Relaxed structures from a DFT study of these cases:
- a 2-atom W cluster on Si(100)-(2×1), with one H on each dimer atom
- a single W adatom on Si(100)-(2×1), with one H on each dimer atom
- a 3-atom W cluster on Si(100)-(2×1), with one H on each dimer atom

They can include metastable forms and reference structures, such as a clean host or a free molecule. Learned potentials proposed many of the starting structures, and made any amorphous part.

A slab (H24Si56W), relaxed in r2SCAN+rVV10 with the first 32 atoms held:
81
Lattice="10.8715 0 0 0 10.8715 0 0 0 28.8" pbc="T T F"
H 0.804 0.807 2.006
H 6.238 0.805 2
H 1.911 1.913 2.006
H 7.349 1.916 2
H 3.522 3.525 2.006
H 8.956 3.523 2
H 4.629 4.631 2.006
H 10.066 4.633 2
H 0.802 6.241 2
H 6.24 6.243 2.006
H 7.347 7.349 2.006
H 1.913 7.351 2
H 3.52 8.959 2
H 8.958 8.961 2.006
H 4.631 10.069 2
H 10.064 10.067 2.006
Si -0.001 0.001 2.928
Si 5.434 0.001 2.928
Si 2.716 2.719 2.928
Si 8.152 2.719 2.928
Si -0.001 5.437 2.928
Si 5.434 5.437 2.928
Si 2.716 8.155 2.928
Si 8.152 8.155 2.928
Si 4.076 1.36 4.287
Si 9.511 1.36 4.287
Si 1.358 4.078 4.287
Si 6.793 4.078 4.287
Si 4.076 6.796 4.287
Si 9.511 6.796 4.287
Si 1.358 9.514 4.287
Si 6.793 9.514 4.287
Si 2.713 0.003 5.627
Si 5.465 2.688 5.646
Si 2.725 5.429 5.624
Si 8.151 5.441 5.627
Si 0.009 8.144 5.643
Si 8.135 0.018 5.661
Si 10.843 2.742 5.668
Si 5.412 8.182 5.668
Si 1.336 1.33 6.946
Si 4.09 4.063 6.918
Si 6.823 6.817 6.946
Si 9.516 9.509 6.943
Si 1.379 6.775 6.98
Si 6.794 1.36 7.098
Si 9.439 4.087 7.062
Si 4.067 9.586 7.063
Si 2.733 2.687 8.217
Si 5.466 5.421 8.217
Si 8.214 8.14 8.3
Si 0.014 10.81 8.301
Si 0.013 5.388 8.382
Si 2.765 8.141 8.383
Si 5.428 0.02 8.515
Si 8.134 2.725 8.515
Si 1.345 3.91 9.611
Si 4.244 6.808 9.611
Si 9.579 1.286 9.733
Si 6.867 9.446 9.733
Si 3.982 1.446 9.766
Si 6.708 4.171 9.766
W 1.496 6.657 9.868
Si 9.525 6.93 9.873
Si 1.224 9.5 9.874
Si 3.098 5.055 10.723
Si 2.204 0.477 10.988
Si 0.494 2.191 10.971
Si 4.84 3.314 10.964
Si 7.677 5.949 10.987
Si 5.962 7.659 10.97
Si 8.539 10.486 10.995
Si 10.232 8.793 11.133
H 1.174 6.986 11.514
H 8.073 0.08 12.337
H 2.605 0.168 12.392
H 0.131 2.615 12.355
H 5.118 3.035 12.402
H 7.986 5.549 12.392
H 5.539 8.023 12.355
H 10.54 8.485 12.555

A slab (H24Si56W), relaxed in r2SCAN+rVV10 with the first 32 atoms held:
81
Lattice="10.8715 0 0 0 10.8715 0 0 0 28.8" pbc="T T F"
H 0.804 0.807 2.006
H 6.238 0.805 2
H 1.911 1.913 2.006
H 7.349 1.916 2
H 3.522 3.525 2.006
H 8.956 3.523 2
H 4.629 4.631 2.006
H 10.066 4.633 2
H 0.802 6.241 2
H 6.24 6.243 2.006
H 7.347 7.349 2.006
H 1.913 7.351 2
H 3.52 8.959 2
H 8.958 8.961 2.006
H 4.631 10.069 2
H 10.064 10.067 2.006
Si -0.001 0.001 2.928
Si 5.434 0.001 2.928
Si 2.716 2.719 2.928
Si 8.152 2.719 2.928
Si -0.001 5.437 2.928
Si 5.434 5.437 2.928
Si 2.716 8.155 2.928
Si 8.152 8.155 2.928
Si 4.076 1.36 4.287
Si 9.511 1.36 4.287
Si 1.358 4.078 4.287
Si 6.793 4.078 4.287
Si 4.076 6.796 4.287
Si 9.511 6.796 4.287
Si 1.358 9.514 4.287
Si 6.793 9.514 4.287
Si 2.721 0.001 5.623
Si 2.721 5.433 5.627
Si 8.153 5.433 5.622
Si 0.011 8.143 5.641
Si 8.135 0.018 5.661
Si 5.462 2.692 5.652
Si 10.845 2.739 5.66
Si 5.415 8.181 5.661
Si 1.345 1.335 6.937
Si 4.084 4.069 6.932
Si 6.818 6.809 6.937
Si 9.519 9.506 6.945
Si 1.375 6.778 6.989
Si 6.795 1.359 7.101
Si 9.444 4.078 7.056
Si 4.076 9.582 7.056
Si 2.711 2.704 8.228
Si 5.45 5.443 8.228
Si 8.207 8.127 8.285
Si 0.026 10.818 8.285
Si 10.859 5.395 8.38
Si 2.759 8.166 8.38
Si 5.435 0.015 8.52
Si 8.139 2.719 8.52
Si 1.307 3.921 9.632
Si 4.232 6.847 9.632
Si 9.594 1.271 9.738
Si 6.883 9.431 9.738
Si 3.977 1.454 9.761
Si 6.7 4.176 9.761
Si 9.494 6.865 9.837
Si 1.289 9.531 9.836
W 1.504 6.649 9.894
Si 3.096 5.058 10.7
Si 4.826 3.327 10.94
Si 2.214 0.493 10.998
Si 0.49 2.188 10.986
Si 7.66 5.939 10.998
Si 5.966 7.664 10.986
Si 8.627 10.398 10.958
Si 10.336 8.689 11.073
H 1.21 6.942 11.549
H 8.223 10.802 12.339
H 2.618 0.161 12.396
H 0.115 2.598 12.37
H 5.081 3.073 12.387
H 7.992 5.536 12.396
H 5.555 8.039 12.37
H 10.589 8.436 12.515

A slab (H24Si56W), relaxed in PBEsol with the first 32 atoms held:
81
Lattice="10.8715 0 0 0 10.8715 0 0 0 28.8" pbc="T T F"
H 0.804 0.807 2.006
H 6.238 0.805 2
H 1.911 1.913 2.006
H 7.349 1.916 2
H 3.522 3.525 2.006
H 8.956 3.523 2
H 4.629 4.631 2.006
H 10.066 4.633 2
H 0.802 6.241 2
H 6.24 6.243 2.006
H 7.347 7.349 2.006
H 1.913 7.351 2
H 3.52 8.959 2
H 8.958 8.961 2.006
H 4.631 10.069 2
H 10.064 10.067 2.006
Si -0.001 0.001 2.928
Si 5.434 0.001 2.928
Si 2.716 2.719 2.928
Si 8.152 2.719 2.928
Si -0.001 5.437 2.928
Si 5.434 5.437 2.928
Si 2.716 8.155 2.928
Si 8.152 8.155 2.928
Si 4.076 1.36 4.287
Si 9.511 1.36 4.287
Si 1.358 4.078 4.287
Si 6.793 4.078 4.287
Si 4.076 6.796 4.287
Si 9.511 6.796 4.287
Si 1.358 9.514 4.287
Si 6.793 9.514 4.287
Si 2.718 0.006 5.618
Si 2.725 5.429 5.62
Si 8.148 5.436 5.618
Si 0.01 8.144 5.634
Si 8.135 0.018 5.658
Si 5.462 2.692 5.651
Si 10.845 2.737 5.657
Si 5.416 8.18 5.657
Si 1.342 1.336 6.937
Si 4.083 4.071 6.931
Si 6.818 6.812 6.937
Si 9.52 9.505 6.939
Si 9.429 4.066 7.041
Si 1.376 6.777 6.97
Si 4.087 9.596 7.041
Si 6.796 1.357 7.095
Si 2.703 2.712 8.225
Si 5.441 5.45 8.225
Si 10.849 5.393 8.33
Si 8.221 8.117 8.281
Si 2.76 8.176 8.33
Si 0.036 10.804 8.281
Si 5.443 0.016 8.517
Si 8.137 2.71 8.517
Si 1.277 3.928 9.618
Si 4.225 6.876 9.618
Si 9.6 1.258 9.725
Si 3.975 1.457 9.747
Si 6.696 4.178 9.747
Si 6.895 9.425 9.725
W 1.483 6.67 9.847
Si 9.518 6.844 9.817
Si 1.309 9.507 9.817
Si 3.087 5.066 10.636
Si 4.805 3.348 10.906
Si 8.662 10.363 10.935
Si 2.215 0.487 10.972
Si 0.495 2.173 10.968
Si 7.667 5.938 10.972
Si 5.981 7.658 10.968
Si 10.369 8.656 11.055
H 1.218 6.939 11.523
H 8.272 10.754 12.338
H 2.618 0.165 12.385
H 0.123 2.572 12.37
H 5.03 3.123 12.376
H 7.989 5.535 12.385
H 5.581 8.03 12.37
H 10.619 8.406 12.512

A slab (H24Si56W), relaxed in rev-vdW-DF2 with the first 32 atoms held:
81
Lattice="10.8715 0 0 0 10.8715 0 0 0 28.8" pbc="T T F"
H 0.804 0.807 2.006
H 6.238 0.805 2
H 1.911 1.913 2.006
H 7.349 1.916 2
H 3.522 3.525 2.006
H 8.956 3.523 2
H 4.629 4.631 2.006
H 10.066 4.633 2
H 0.802 6.241 2
H 6.24 6.243 2.006
H 7.347 7.349 2.006
H 1.913 7.351 2
H 3.52 8.959 2
H 8.958 8.961 2.006
H 4.631 10.069 2
H 10.064 10.067 2.006
Si -0.001 0.001 2.928
Si 5.434 0.001 2.928
Si 2.716 2.719 2.928
Si 8.152 2.719 2.928
Si -0.001 5.437 2.928
Si 5.434 5.437 2.928
Si 2.716 8.155 2.928
Si 8.152 8.155 2.928
Si 4.076 1.36 4.287
Si 9.511 1.36 4.287
Si 1.358 4.078 4.287
Si 6.793 4.078 4.287
Si 4.076 6.796 4.287
Si 9.511 6.796 4.287
Si 1.358 9.514 4.287
Si 6.793 9.514 4.287
Si 2.718 0.004 5.631
Si 2.726 5.428 5.636
Si 8.149 5.436 5.631
Si 8.137 0.016 5.671
Si 5.462 2.691 5.662
Si 10.846 2.738 5.671
Si 0.01 8.143 5.65
Si 5.416 8.179 5.671
Si 1.344 1.335 6.96
Si 4.085 4.068 6.956
Si 1.378 6.775 7
Si 6.818 6.81 6.961
Si 9.52 9.505 6.968
Si 6.796 1.358 7.119
Si 9.437 4.076 7.068
Si 4.077 9.588 7.068
Si 2.711 2.704 8.26
Si 5.45 5.442 8.26
Si 8.212 8.123 8.318
Si 0.03 10.814 8.318
Si 10.856 5.393 8.393
Si 2.76 8.169 8.393
Si 5.436 0.013 8.546
Si 8.141 2.717 8.546
Si 1.297 3.921 9.666
Si 4.232 6.856 9.667
Si 9.596 1.272 9.774
Si 3.977 1.449 9.799
Si 6.705 4.177 9.799
Si 6.882 9.429 9.774
W 1.499 6.655 9.929
Si 9.504 6.861 9.878
Si 1.292 9.521 9.878
Si 3.091 5.062 10.757
Si 2.217 0.487 11.047
Si 0.49 2.189 11.035
Si 4.83 3.324 10.98
Si 7.667 5.937 11.047
Si 5.965 7.664 11.035
Si 8.621 10.404 11.004
Si 10.333 8.692 11.125
H 1.209 6.942 11.6
H 0.106 2.608 12.425
H 5.082 3.071 12.439
H 5.545 8.047 12.426
H 8.209 10.816 12.392
H 2.629 0.149 12.452
H 8.004 5.524 12.452
H 10.592 8.433 12.576

A slab (H24Si56W2), relaxed in r2SCAN+rVV10 with the first 32 atoms held:
82
Lattice="10.8715 0 0 0 10.8715 0 0 0 28.8" pbc="T T F"
H 0.804 0.807 2.006
H 6.238 0.805 2
H 1.911 1.913 2.006
H 7.349 1.916 2
H 3.522 3.525 2.006
H 8.956 3.523 2
H 4.629 4.631 2.006
H 10.066 4.633 2
H 0.802 6.241 2
H 6.24 6.243 2.006
H 7.347 7.349 2.006
H 1.913 7.351 2
H 3.52 8.959 2
H 8.958 8.961 2.006
H 4.631 10.069 2
H 10.064 10.067 2.006
Si -0.001 0.001 2.928
Si 5.434 0.001 2.928
Si 2.716 2.719 2.928
Si 8.152 2.719 2.928
Si -0.001 5.437 2.928
Si 5.434 5.437 2.928
Si 2.716 8.155 2.928
Si 8.152 8.155 2.928
Si 4.076 1.36 4.287
Si 9.511 1.36 4.287
Si 1.358 4.078 4.287
Si 6.793 4.078 4.287
Si 4.076 6.796 4.287
Si 9.511 6.796 4.287
Si 1.358 9.514 4.287
Si 6.793 9.514 4.287
Si 8.135 0.002 5.639
Si 5.435 2.701 5.639
Si 10.87 2.736 5.638
Si 8.168 5.437 5.638
Si 2.69 5.463 5.654
Si 0.025 8.128 5.654
Si 5.41 8.181 5.657
Si 2.743 10.848 5.657
Si 1.368 1.358 6.941
Si 4.06 4.079 6.936
Si 6.791 6.806 6.941
Si 9.512 9.498 6.936
Si 6.755 1.321 7.03
Si 9.552 4.119 7.026
Si 1.365 6.804 7.107
Si 4.073 9.511 7.111
Si 5.4 5.462 8.248
Si 0.024 10.838 8.248
Si 2.717 2.718 8.279
Si 8.155 2.722 8.276
Si 8.152 8.156 8.279
Si 0.009 5.447 8.515
Si 2.719 8.158 8.539
Si 5.426 10.865 8.528
Si 9.526 1.33 9.556
Si 6.762 4.092 9.556
Si 4.013 1.456 9.782
Si 1.437 4.011 9.773
Si 4.159 6.711 9.792
Si 9.444 6.875 9.773
Si 6.889 9.452 9.782
Si 1.273 9.597 9.792
Si 2.152 0.56 10.995
Si 0.39 2.267 10.957
Si 5.062 3.174 11.013
Si 3.292 4.875 10.997
Si 7.7 5.828 10.957
Si 5.994 7.59 10.995
Si 10.309 8.73 10.998
Si 8.608 10.501 11.013
H 9.117 3.684 11.646
W 9.039 1.875 12.083
W 7.308 3.605 12.083
H 2.51 0.194 12.396
H 2.915 5.254 12.391
H 5.627 7.949 12.396
H 10.688 8.354 12.391
H 8.502 3.069 13.439
H 8.687 0.93 13.475
H 6.364 3.253 13.475

A slab (H24Si56W2), relaxed in r2SCAN+rVV10 with the first 32 atoms held:
82
Lattice="10.8715 0 0 0 10.8715 0 0 0 28.8" pbc="T T F"
H 0.804 0.807 2.006
H 6.238 0.805 2
H 1.911 1.913 2.006
H 7.349 1.916 2
H 3.522 3.525 2.006
H 8.956 3.523 2
H 4.629 4.631 2.006
H 10.066 4.633 2
H 0.802 6.241 2
H 6.24 6.243 2.006
H 7.347 7.349 2.006
H 1.913 7.351 2
H 3.52 8.959 2
H 8.958 8.961 2.006
H 4.631 10.069 2
H 10.064 10.067 2.006
Si -0.001 0.001 2.928
Si 5.434 0.001 2.928
Si 2.716 2.719 2.928
Si 8.152 2.719 2.928
Si -0.001 5.437 2.928
Si 5.434 5.437 2.928
Si 2.716 8.155 2.928
Si 8.152 8.155 2.928
Si 4.076 1.36 4.287
Si 9.511 1.36 4.287
Si 1.358 4.078 4.287
Si 6.793 4.078 4.287
Si 4.076 6.796 4.287
Si 9.511 6.796 4.287
Si 1.358 9.514 4.287
Si 6.793 9.514 4.287
Si 10.85 2.723 5.634
Si 8.156 5.417 5.635
Si 2.714 5.454 5.632
Si 0.015 8.152 5.631
Si 5.407 8.184 5.65
Si 2.746 10.846 5.65
Si 8.127 0.026 5.656
Si 5.459 2.694 5.656
Si 1.351 1.34 6.927
Si 4.074 4.074 6.939
Si 6.773 6.789 6.927
Si 9.507 9.513 6.939
Si 9.475 4.042 7.035
Si 1.402 6.84 7.021
Si 6.793 1.36 7.113
Si 4.09 9.528 7.109
Si 2.728 2.678 8.246
Si 8.111 8.166 8.246
Si 0.007 5.446 8.276
Si 5.423 5.441 8.266
Si 0.003 10.861 8.266
Si 5.444 0.011 8.543
Si 8.146 2.712 8.53
Si 2.733 8.172 8.505
Si 1.421 4.09 9.562
Si 9.523 6.859 9.562
Si 9.608 1.274 9.773
Si 3.996 1.464 9.793
Si 6.707 4.175 9.773
Si 4.157 6.736 9.766
Si 6.897 9.434 9.793
Si 1.298 9.595 9.766
Si 2.177 0.558 10.99
Si 0.463 2.304 11.007
Si 4.838 3.32 10.995
Si 3.092 5.054 11.02
Si 7.737 5.901 11.007
Si 5.992 7.615 10.99
Si 10.487 8.531 11.02
Si 8.753 10.276 10.995
H 10.024 4.591 11.296
W 0.808 4.551 12.053
W 9.985 6.247 12.053
H 2.552 0.19 12.388
H 5.219 2.932 12.385
H 5.623 7.99 12.388
H 8.365 10.657 12.385
H 0.539 5.977 13.245
H 0.404 3.694 13.479
H 9.128 5.842 13.479

A slab (H24Si56W2), relaxed in PBEsol with the first 32 atoms held:
82
Lattice="10.8715 0 0 0 10.8715 0 0 0 28.8" pbc="T T F"
H 0.804 0.807 2.006
H 6.238 0.805 2
H 1.911 1.913 2.006
H 7.349 1.916 2
H 3.522 3.525 2.006
H 8.956 3.523 2
H 4.629 4.631 2.006
H 10.066 4.633 2
H 0.802 6.241 2
H 6.24 6.243 2.006
H 7.347 7.349 2.006
H 1.913 7.351 2
H 3.52 8.959 2
H 8.958 8.961 2.006
H 4.631 10.069 2
H 10.064 10.067 2.006
Si -0.001 0.001 2.928
Si 5.434 0.001 2.928
Si 2.716 2.719 2.928
Si 8.152 2.719 2.928
Si -0.001 5.437 2.928
Si 5.434 5.437 2.928
Si 2.716 8.155 2.928
Si 8.152 8.155 2.928
Si 4.076 1.36 4.287
Si 9.511 1.36 4.287
Si 1.358 4.078 4.287
Si 6.793 4.078 4.287
Si 4.076 6.796 4.287
Si 9.511 6.796 4.287
Si 1.358 9.514 4.287
Si 6.793 9.514 4.287
Si 10.85 2.724 5.631
Si 8.157 5.417 5.631
Si 2.714 5.454 5.628
Si 0.016 8.153 5.628
Si 5.406 8.186 5.647
Si 2.748 10.844 5.647
Si 8.127 0.025 5.654
Si 5.459 2.693 5.654
Si 1.348 1.337 6.919
Si 4.069 4.07 6.934
Si 6.77 6.787 6.919
Si 9.503 9.508 6.934
Si 9.472 4.039 7.027
Si 1.41 6.848 7.012
Si 6.792 1.358 7.107
Si 4.091 9.529 7.106
Si 2.722 2.673 8.24
Si 8.106 8.16 8.24
Si 0.011 5.45 8.251
Si 5.419 5.44 8.257
Si 0.002 10.857 8.257
Si 5.444 0.011 8.538
Si 8.143 2.709 8.519
Si 2.737 8.175 8.501
Si 1.424 4.106 9.544
Si 9.54 6.862 9.545
Si 9.607 1.273 9.755
Si 3.997 1.467 9.785
Si 6.706 4.174 9.756
Si 4.161 6.737 9.756
Si 6.9 9.436 9.785
Si 1.298 9.6 9.756
Si 2.166 0.574 10.97
Si 0.457 2.315 10.982
Si 4.83 3.334 10.974
Si 3.095 5.063 11.014
Si 7.748 5.896 10.982
Si 6.007 7.605 10.97
Si 10.496 8.534 11.014
Si 8.768 10.268 10.974
H 9.993 4.561 11.294
W 0.807 4.554 12.011
W 9.987 6.246 12.012
H 2.533 0.208 12.383
H 5.214 2.944 12.375
H 5.641 7.971 12.383
H 8.377 10.653 12.375
H 0.51 5.949 13.236
H 0.36 3.675 13.417
H 9.108 5.798 13.417

A slab (H24Si56W2), relaxed in rev-vdW-DF2 with the first 32 atoms held:
82
Lattice="10.8715 0 0 0 10.8715 0 0 0 28.8" pbc="T T F"
H 0.804 0.807 2.006
H 6.238 0.805 2
H 1.911 1.913 2.006
H 7.349 1.916 2
H 3.522 3.525 2.006
H 8.956 3.523 2
H 4.629 4.631 2.006
H 10.066 4.633 2
H 0.802 6.241 2
H 6.24 6.243 2.006
H 7.347 7.349 2.006
H 1.913 7.351 2
H 3.52 8.959 2
H 8.958 8.961 2.006
H 4.631 10.069 2
H 10.064 10.067 2.006
Si -0.001 0.001 2.928
Si 5.434 0.001 2.928
Si 2.716 2.719 2.928
Si 8.152 2.719 2.928
Si -0.001 5.437 2.928
Si 5.434 5.437 2.928
Si 2.716 8.155 2.928
Si 8.152 8.155 2.928
Si 4.076 1.36 4.287
Si 9.511 1.36 4.287
Si 1.358 4.078 4.287
Si 6.793 4.078 4.287
Si 4.076 6.796 4.287
Si 9.511 6.796 4.287
Si 1.358 9.514 4.287
Si 6.793 9.514 4.287
Si 10.851 2.723 5.645
Si 8.156 5.418 5.645
Si 2.714 5.453 5.642
Si 0.015 8.152 5.642
Si 8.129 0.025 5.666
Si 5.458 2.695 5.667
Si 5.408 8.183 5.66
Si 2.745 10.847 5.66
Si 1.35 1.34 6.947
Si 6.773 6.788 6.947
Si 4.072 4.073 6.96
Si 1.401 6.839 7.039
Si 9.506 9.511 6.96
Si 6.794 1.361 7.128
Si 9.477 4.044 7.053
Si 4.089 9.527 7.125
Si 2.727 2.676 8.278
Si 0.008 5.446 8.309
Si 5.421 5.441 8.295
Si 8.11 8.165 8.277
Si 0.003 10.86 8.295
Si 2.732 8.171 8.529
Si 5.444 0.011 8.566
Si 8.147 2.714 8.553
Si 1.424 4.094 9.606
Si 9.526 6.862 9.606
Si 9.608 1.278 9.804
Si 4 1.462 9.83
Si 6.71 4.175 9.804
Si 4.154 6.737 9.8
Si 6.895 9.438 9.83
Si 1.299 9.592 9.8
Si 2.184 0.551 11.035
Si 4.846 3.317 11.039
Si 5.984 7.622 11.035
Si 8.75 10.285 11.039
Si 0.459 2.297 11.064
Si 3.101 5.062 11.082
Si 7.731 5.896 11.064
Si 10.495 8.54 11.082
H 9.997 4.56 11.388
W 0.814 4.551 12.106
W 9.986 6.252 12.106
H 2.566 0.172 12.438
H 5.237 2.92 12.435
H 5.606 8.004 12.439
H 8.353 10.676 12.435
H 0.556 5.997 13.298
H 0.399 3.704 13.552
H 9.135 5.846 13.551

A slab (H24Si56W3), relaxed in r2SCAN+rVV10 with the first 32 atoms held:
83
Lattice="10.8715 0 0 0 10.8715 0 0 0 28.8" pbc="T T F"
H 0.804 0.807 2.006
H 6.238 0.805 2
H 1.911 1.913 2.006
H 7.349 1.916 2
H 3.522 3.525 2.006
H 8.956 3.523 2
H 4.629 4.631 2.006
H 10.066 4.633 2
H 0.802 6.241 2
H 6.24 6.243 2.006
H 7.347 7.349 2.006
H 1.913 7.351 2
H 3.52 8.959 2
H 8.958 8.961 2.006
H 4.631 10.069 2
H 10.064 10.067 2.006
Si -0.001 0.001 2.928
Si 5.434 0.001 2.928
Si 2.716 2.719 2.928
Si 8.152 2.719 2.928
Si -0.001 5.437 2.928
Si 5.434 5.437 2.928
Si 2.716 8.155 2.928
Si 8.152 8.155 2.928
Si 4.076 1.36 4.287
Si 9.511 1.36 4.287
Si 1.358 4.078 4.287
Si 6.793 4.078 4.287
Si 4.076 6.796 4.287
Si 9.511 6.796 4.287
Si 1.358 9.514 4.287
Si 6.793 9.514 4.287
Si 2.727 0.002 5.647
Si 10.838 2.753 5.64
Si 2.721 5.417 5.628
Si 8.185 5.405 5.645
Si 5.43 8.17 5.65
Si 10.861 8.153 5.636
Si 8.134 0.019 5.657
Si 5.46 2.697 5.655
Si 1.364 1.407 6.906
Si 4.096 4.074 6.949
Si 6.837 6.811 6.908
Si 1.276 6.698 6.979
Si 9.527 9.543 6.955
Si 6.81 1.374 7.097
Si 9.49 4.052 7.102
Si 4.095 9.545 7.057
Si 0 0.098 8.24
Si 5.537 5.413 8.22
Si 2.639 8.092 8.225
Si 2.708 2.729 8.263
Si 8.169 8.158 8.259
Si 5.45 0.035 8.526
Si 10.844 5.4 8.507
Si 8.159 2.704 8.568
Si 4.066 6.673 9.498
Si 1.198 9.461 9.49
Si 9.443 6.865 9.743
Si 9.627 1.272 9.808
Si 3.968 1.428 9.76
Si 1.424 3.993 9.759
Si 6.715 4.158 9.778
Si 6.867 9.44 9.754
W 3.684 9.254 10.161
Si 5.843 7.648 10.916
Si 0.589 2.159 11.019
Si 4.867 3.298 10.956
Si 3.114 5.039 11.007
Si 7.633 5.98 10.956
Si 10.473 8.524 11.02
Si 8.755 10.28 10.989
Si 2.464 0.625 11.451
W 3.609 7.341 11.969
W 1.9 9.06 11.959
H 5.258 2.917 12.344
H 0.153 2.607 12.377
H 7.942 5.666 12.381
H 8.366 10.663 12.378
H 3.107 1.34 12.596
H 2.229 7.663 13.181
H 4.568 7.801 13.322
H 2.313 9.93 13.381

A slab (H24Si56W3), relaxed in r2SCAN+rVV10 with the first 32 atoms held:
83
Lattice="10.8715 0 0 0 10.8715 0 0 0 28.8" pbc="T T F"
H 0.804 0.807 2.006
H 6.238 0.805 2
H 1.911 1.913 2.006
H 7.349 1.916 2
H 3.522 3.525 2.006
H 8.956 3.523 2
H 4.629 4.631 2.006
H 10.066 4.633 2
H 0.802 6.241 2
H 6.24 6.243 2.006
H 7.347 7.349 2.006
H 1.913 7.351 2
H 3.52 8.959 2
H 8.958 8.961 2.006
H 4.631 10.069 2
H 10.064 10.067 2.006
Si -0.001 0.001 2.928
Si 5.434 0.001 2.928
Si 2.716 2.719 2.928
Si 8.152 2.719 2.928
Si -0.001 5.437 2.928
Si 5.434 5.437 2.928
Si 2.716 8.155 2.928
Si 8.152 8.155 2.928
Si 4.076 1.36 4.287
Si 9.511 1.36 4.287
Si 1.358 4.078 4.287
Si 6.793 4.078 4.287
Si 4.076 6.796 4.287
Si 9.511 6.796 4.287
Si 1.358 9.514 4.287
Si 6.793 9.514 4.287
Si 8.132 0.014 5.648
Si 5.447 2.699 5.648
Si 10.867 2.735 5.62
Si 8.168 5.433 5.621
Si 5.402 8.183 5.649
Si 2.745 10.84 5.649
Si 2.693 5.46 5.662
Si 0.022 8.13 5.662
Si 1.374 1.369 6.911
Si 4.079 4.078 6.941
Si 6.802 6.812 6.912
Si 9.511 9.516 6.941
Si 9.554 4.12 7
Si 6.76 1.327 7.071
Si 1.359 6.797 7.112
Si 4.064 9.501 7.105
Si 0.025 0.013 8.23
Si 5.446 5.464 8.232
Si 2.721 2.707 8.251
Si 8.19 2.755 8.315
Si 8.139 8.161 8.252
Si 10.854 5.421 8.507
Si 2.709 8.148 8.539
Si 5.414 10.852 8.519
Si 9.498 1.259 9.617
Si 6.694 4.065 9.616
Si 3.997 1.435 9.758
Si 1.414 3.945 9.756
Si 4.145 6.679 9.764
Si 9.377 6.852 9.756
Si 6.87 9.438 9.76
Si 1.239 9.582 9.763
W 9.201 3.764 10.71
Si 2.192 0.5 10.983
Si 0.427 2.154 10.983
Si 3.269 4.842 10.98
Si 7.587 5.866 10.986
Si 5.934 7.634 10.984
Si 10.274 8.708 10.98
Si 4.994 3.115 11.069
Si 8.55 10.435 11.074
H 10.197 4.76 11.69
W 8.926 1.812 12.219
W 7.237 3.499 12.215
H 2.552 0.135 12.384
H 2.873 5.263 12.356
H 5.568 7.992 12.385
H 10.698 8.311 12.355
H 7.34 1.918 13.195
H 9.751 2.231 13.665
H 7.649 4.329 13.66

A slab (H24Si56W3), relaxed in r2SCAN+rVV10 with the first 32 atoms held:
83
Lattice="10.8715 0 0 0 10.8715 0 0 0 28.8" pbc="T T F"
H 0.804 0.807 2.006
H 6.238 0.805 2
H 1.911 1.913 2.006
H 7.349 1.916 2
H 3.522 3.525 2.006
H 8.956 3.523 2
H 4.629 4.631 2.006
H 10.066 4.633 2
H 0.802 6.241 2
H 6.24 6.243 2.006
H 7.347 7.349 2.006
H 1.913 7.351 2
H 3.52 8.959 2
H 8.958 8.961 2.006
H 4.631 10.069 2
H 10.064 10.067 2.006
Si -0.001 0.001 2.928
Si 5.434 0.001 2.928
Si 2.716 2.719 2.928
Si 8.152 2.719 2.928
Si -0.001 5.437 2.928
Si 5.434 5.437 2.928
Si 2.716 8.155 2.928
Si 8.152 8.155 2.928
Si 4.076 1.36 4.287
Si 9.511 1.36 4.287
Si 1.358 4.078 4.287
Si 6.793 4.078 4.287
Si 4.076 6.796 4.287
Si 9.511 6.796 4.287
Si 1.358 9.514 4.287
Si 6.793 9.514 4.287
Si 2.73 0.001 5.641
Si 10.839 2.751 5.64
Si 2.714 5.428 5.631
Si 8.183 5.406 5.646
Si 5.434 8.168 5.644
Si 10.86 8.153 5.631
Si 8.133 0.021 5.656
Si 5.456 2.7 5.653
Si 1.369 1.401 6.909
Si 4.088 4.075 6.95
Si 6.832 6.809 6.919
Si 1.27 6.711 6.989
Si 9.523 9.538 6.954
Si 4.109 9.551 7.046
Si 6.81 1.379 7.098
Si 9.492 4.054 7.102
Si 0.019 0.068 8.236
Si 5.52 5.413 8.228
Si 2.682 8.086 8.215
Si 2.706 2.727 8.264
Si 8.161 8.164 8.264
Si 5.447 0.04 8.515
Si 10.841 5.402 8.511
Si 8.166 2.701 8.562
Si 4.037 6.654 9.514
Si 1.232 9.453 9.524
Si 9.433 6.866 9.749
Si 9.632 1.249 9.799
Si 3.96 1.422 9.765
Si 1.411 3.978 9.764
Si 6.707 4.155 9.789
Si 6.857 9.448 9.76
W 3.707 9.25 10.187
Si 7.604 5.998 10.948
Si 5.809 7.668 10.91
Si 0.58 2.141 11.011
Si 4.856 3.289 10.96
Si 3.091 5.015 11.02
Si 10.466 8.521 11.027
Si 8.746 10.276 10.986
Si 2.451 0.613 11.454
W 3.582 7.315 11.978
W 1.89 9.044 11.981
H 5.248 2.911 12.348
H 0.141 2.585 12.369
H 7.902 5.705 12.381
H 8.368 10.672 12.374
H 3.087 1.347 12.593
H 2.182 7.62 13.176
H 4.541 7.763 13.333
H 2.335 9.909 13.395
